Relaxed point defects in CuAlMg3Te5 (P1)

Each is one defect in a periodic cell, named by the atoms that it adds and removes. Nearby atoms may have rearranged, and its site needn't be the most stable one. Unless it was free, the lattice is the bulk crystal's, which may come from another functional.

Ni in place of one Cu atom (Al5Cu4Mg15NiTe25, charge +1, atomic moments summing to 1.7 μB), relaxed in r2SCAN+rVV10:
50
Lattice="8.9656 -5.3495 5.2875 3.8619 9.693 5.3185 -3.8666 -3.2155 10.6103" pbc="T T T"
Te 2.601 3.529 3.138
Al 2.463 -1.716 3.203
Te 4.988 -2.131 3.899
Te 1.394 -0.104 4.963
Cu 2.622 2.154 5.344
Te 5.033 1.699 6.159
Mg 5.101 -3.432 6.394
Mg 6.422 4.09 6.472
Te 7.779 -3.97 6.988
Te 1.322 3.565 7.067
Mg 9.028 -1.496 7.307
Mg 1.339 -1.527 7.358
Mg 2.585 5.941 7.471
Te 3.921 -1.881 8.376
Te 5.178 5.633 8.426
Al 5.086 0.474 8.475
Te -0.11 0.007 9.237
Te 7.592 -0.008 9.215
Mg 7.695 -5.141 9.51
Mg 1.304 2.416 9.55
Mg 8.974 2.418 9.536
Te 3.972 2.038 10.267
Te 11.668 2.021 10.345
Cu 3.871 -3.199 10.616
Cu 5.18 4.301 10.657
Te 6.291 -3.643 11.406
Te -1.464 -3.665 11.469
Te -0.107 3.856 11.496
Te 7.59 3.853 11.476
Mg 7.677 -1.243 11.743
Mg -0.053 -1.218 11.762
Mg 1.297 6.238 11.768
Te 2.563 -1.783 12.322
Te 3.916 5.767 12.365
Mg 3.855 0.614 12.65
Te 5.161 -7.143 13.646
Al 6.393 -4.797 13.746
Te 6.425 0.286 13.7
Al -0.018 2.622 13.8
Al 7.603 2.626 13.792
Te 2.46 2.148 14.568
Te 10.1 2.176 14.569
Mg 2.543 -2.934 14.805
Mg 3.85 4.568 14.816
Te 5.222 -3.289 15.534
Te 6.515 4.229 15.57
Ni 0.028 6.451 15.825
Cu 6.455 -1.037 15.936
Te 5.184 0.373 17.68
Mg 6.388 2.806 17.944

Ni in place of one Cu atom (Al5Cu4Mg15NiTe25, charge +3, atomic moments summing to 1.7 μB), relaxed in r2SCAN+rVV10:
50
Lattice="8.9656 -5.3495 5.2875 3.8619 9.693 5.3185 -3.8666 -3.2155 10.6103" pbc="T T T"
Ni 0.076 0.034 0.128
Te 2.626 3.522 3.122
Al 2.475 -1.695 3.166
Te 4.977 -2.129 3.895
Te 1.376 -0.073 4.922
Cu 2.615 2.168 5.328
Te 5.001 1.706 6.184
Mg 4.983 -3.394 6.383
Mg 6.415 4.095 6.433
Te 7.638 -3.895 6.995
Te 1.369 3.626 7.038
Mg 1.319 -1.476 7.331
Mg 9.024 -1.492 7.324
Mg 2.628 6.037 7.387
Te 3.868 -1.869 8.409
Te 5.195 5.642 8.415
Al 5.074 0.458 8.495
Te -0.124 0.027 9.223
Te 7.572 -0.033 9.235
Mg 7.648 -5.123 9.501
Mg 1.301 2.423 9.508
Mg 8.947 2.39 9.531
Te 3.97 2.061 10.264
Te 11.684 2.14 10.255
Cu 3.862 -3.211 10.617
Cu 5.18 4.313 10.642
Te -1.354 -3.703 11.403
Te 6.25 -3.691 11.479
Te 7.564 3.842 11.498
Te -0.126 3.857 11.481
Mg 7.667 -1.296 11.734
Mg -0.019 -1.224 11.716
Mg 1.311 6.224 11.747
Te 2.607 -1.767 12.337
Te 3.959 5.779 12.353
Mg 3.887 0.635 12.646
Te 5.162 -7.303 13.736
Te 6.454 0.262 13.711
Al 6.337 -4.91 13.806
Al -0.013 2.638 13.796
Al 7.629 2.602 13.813
Te 2.467 2.155 14.548
Te 10.131 2.166 14.555
Mg 2.528 -2.948 14.811
Mg 3.926 4.523 14.78
Te 5.211 -3.307 15.551
Te 6.56 4.191 15.606
Cu 6.443 -1.051 15.932
Te 5.189 0.357 17.67
Mg 6.417 2.777 17.996

Ni in place of one Cu atom (Al5Cu4Mg15NiTe25, atomic moments summing to 0.9 μB), relaxed in r2SCAN+rVV10:
50
Lattice="8.9656 -5.3495 5.2875 3.8619 9.693 5.3185 -3.8666 -3.2155 10.6103" pbc="T T T"
Te 2.604 3.499 3.112
Al 2.492 -1.697 3.196
Te 5.007 -2.147 3.92
Te 1.392 -0.117 4.983
Cu 2.614 2.154 5.341
Te 5.031 1.705 6.161
Mg 5.158 -3.429 6.427
Mg 6.408 4.112 6.467
Te 7.802 -3.931 7.015
Te 1.332 3.588 7.067
Mg 9.014 -1.49 7.333
Mg 1.316 -1.536 7.373
Mg 2.595 5.997 7.388
Te 3.905 -1.878 8.378
Te 5.168 5.655 8.425
Al 5.078 0.473 8.477
Te -0.131 -0.002 9.247
Te 7.578 0.013 9.235
Mg 7.697 -5.106 9.499
Mg 1.289 2.408 9.54
Mg 9.001 2.423 9.523
Te 3.964 2.043 10.267
Te 11.668 2.058 10.275
Cu 3.877 -3.205 10.617
Cu 5.184 4.312 10.657
Te 6.291 -3.658 11.44
Te -1.459 -3.653 11.499
Te -0.106 3.852 11.485
Te 7.608 3.872 11.466
Mg -0.04 -1.264 11.763
Mg 7.675 -1.254 11.75
Mg 1.264 6.263 11.781
Te 2.589 -1.772 12.339
Te 3.892 5.758 12.373
Mg 3.858 0.634 12.665
Te 5.117 -7.21 13.687
Te 6.433 0.302 13.698
Al 6.336 -4.877 13.765
Al -0.067 2.617 13.802
Al 7.619 2.644 13.783
Te 2.436 2.164 14.56
Te 10.117 2.186 14.553
Mg 2.55 -2.946 14.814
Mg 3.81 4.599 14.856
Te 5.225 -3.295 15.544
Te 6.497 4.231 15.555
Cu 6.452 -1.035 15.934
Ni 0.039 6.456 15.879
Te 5.168 0.389 17.664
Mg 6.416 2.811 17.94

Ni in place of one Cu atom (Al5Cu4Mg15NiTe25, charge +2, atomic moments summing to 0.9 μB), relaxed in r2SCAN+rVV10:
50
Lattice="8.9656 -5.3495 5.2875 3.8619 9.693 5.3185 -3.8666 -3.2155 10.6103" pbc="T T T"
Te 2.608 3.519 3.131
Al 2.456 -1.707 3.188
Te 4.975 -2.127 3.895
Te 1.384 -0.102 4.959
Cu 2.616 2.155 5.338
Te 5.018 1.708 6.17
Mg 5.098 -3.427 6.384
Mg 6.431 4.092 6.454
Te 7.775 -3.97 6.979
Te 1.336 3.564 7.07
Mg 9.027 -1.504 7.3
Mg 1.334 -1.516 7.357
Mg 2.595 5.944 7.478
Te 3.912 -1.882 8.376
Te 5.194 5.625 8.427
Al 5.081 0.466 8.482
Te -0.113 0.015 9.236
Te 7.59 -0.011 9.204
Mg 7.681 -5.134 9.498
Mg 8.97 2.406 9.539
Mg 1.298 2.411 9.557
Te 3.974 2.044 10.27
Te 11.656 2.003 10.353
Cu 3.865 -3.2 10.611
Cu 5.182 4.305 10.66
Te 6.281 -3.639 11.417
Te -1.474 -3.654 11.457
Te -0.12 3.861 11.513
Te 7.584 3.854 11.486
Mg -0.051 -1.229 11.742
Mg 7.68 -1.249 11.72
Mg 1.299 6.246 11.767
Te 2.575 -1.776 12.324
Te 3.928 5.766 12.367
Mg 3.869 0.618 12.65
Te 5.179 -7.143 13.662
Te 6.445 0.278 13.702
Al 6.39 -4.796 13.754
Al -0.019 2.614 13.817
Al 7.613 2.624 13.8
Te 2.468 2.15 14.561
Te 10.108 2.176 14.571
Mg 2.528 -2.94 14.801
Mg 3.85 4.569 14.822
Te 5.213 -3.281 15.537
Te 6.517 4.221 15.575
Ni 0.009 6.432 15.822
Cu 6.452 -1.035 15.935
Te 5.206 0.38 17.684
Mg 6.408 2.819 17.96

Ni in place of one Cu atom (Al10Cu9Mg30NiTe50, charge -1), relaxed in r2SCAN+rVV10:
100
Lattice="-15.3968 -0.0302 0.0158 -7.6682 12.8783 -5.276 1.2719 -11.8421 -10.6334" pbc="T T T"
Cu -14.037 1.007 -15.873
Te -19.417 0.566 -15.074
Te -11.623 0.555 -15.049
Te -15.326 2.445 -14.152
Te -7.586 2.397 -14.223
Mg -15.354 -2.67 -13.854
Mg -7.648 -2.627 -13.903
Te -12.778 -3.015 -12.818
Te -5.087 -2.988 -12.822
Al -19.28 -0.663 -12.776
Al -11.577 -0.677 -12.738
Te -16.778 -1.149 -11.957
Te -9.085 -1.135 -11.97
Mg -16.662 -6.277 -11.685
Mg -8.979 -6.262 -11.701
Mg -15.37 1.263 -11.684
Mg -7.675 1.3 -11.734
Te -13.99 -6.636 -10.957
Te -6.3 -6.612 -10.966
Te -5.006 0.91 -10.961
Te -12.694 0.899 -10.947
Cu -12.785 -4.362 -10.581
Cu -5.085 -4.337 -10.594
Cu -19.186 3.152 -10.567
Cu -11.481 3.174 -10.57
Te -10.364 -4.804 -9.753
Te -2.668 -4.789 -9.759
Te -16.766 2.708 -9.734
Te -9.064 2.712 -9.742
Mg -10.309 -9.975 -9.477
Mg -2.532 -9.932 -9.455
Mg -16.676 -2.415 -9.45
Mg -8.987 -2.399 -9.466
Mg -15.39 5.115 -9.437
Mg -7.69 5.123 -9.447
Te -6.362 -2.903 -8.86
Te -14.054 -2.924 -8.847
Te -20.455 4.596 -8.834
Te -12.764 4.607 -8.842
Mg -14.116 -8.095 -8.576
Mg -6.395 -8.029 -8.573
Mg -5.094 -0.487 -8.572
Mg -12.795 -0.511 -8.544
Mg -19.206 7.018 -8.518
Mg -11.496 7.02 -8.536
Te -11.523 -8.378 -7.524
Te -3.825 -8.361 -7.531
Te -10.218 -0.847 -7.508
Te -2.523 -0.828 -7.519
Te -16.625 6.675 -7.493
Te -8.927 6.671 -7.504
Al -10.336 -6.047 -7.442
Al -2.623 -6.028 -7.443
Al -16.716 1.476 -7.413
Al -9.026 1.492 -7.422
Al -15.423 9.01 -7.398
Al -7.766 9.048 -7.372
Te -7.83 -6.5 -6.68
Te -0.124 -6.491 -6.69
Te -6.524 1.028 -6.665
Te -12.923 8.556 -6.653
Te -14.219 1.006 -6.645
Te -20.635 8.533 -6.641
Mg -14.115 -4.102 -6.372
Mg -6.411 -4.086 -6.393
Mg -12.813 3.428 -6.365
Mg -5.109 3.445 -6.378
Mg -19.246 10.962 -6.314
Mg -11.452 10.954 -6.349
Te -11.431 -4.465 -5.654
Te -3.734 -4.443 -5.662
Te -17.832 3.053 -5.631
Te -10.136 3.06 -5.629
Te -16.541 10.583 -5.622
Te -8.796 10.682 -5.608
Cu -10.213 -2.191 -5.271
Cu -2.507 -2.172 -5.279
Cu -16.609 5.327 -5.258
Cu -8.915 5.335 -5.26
Ni -23.002 12.815 -5.271
Te -15.49 -2.659 -4.434
Te -7.795 -2.637 -4.444
Te -14.192 4.886 -4.427
Te -6.497 4.89 -4.428
Mg -14.135 -0.235 -4.083
Mg -6.405 -0.236 -4.144
Mg -12.805 7.279 -4.137
Mg -5.125 7.309 -4.141
Te -3.789 -0.734 -3.553
Te -11.491 -0.766 -3.539
Te -17.892 6.756 -3.524
Te -10.182 6.777 -3.527
Mg -10.238 1.648 -3.224
Mg -2.48 1.667 -3.226
Te -7.654 1.316 -2.201
Te -15.362 1.256 -2.108
Al -14.184 3.589 -2.119
Al -6.453 3.65 -2.112
Te -3.963 3.188 -1.35
Te -11.661 3.182 -1.344
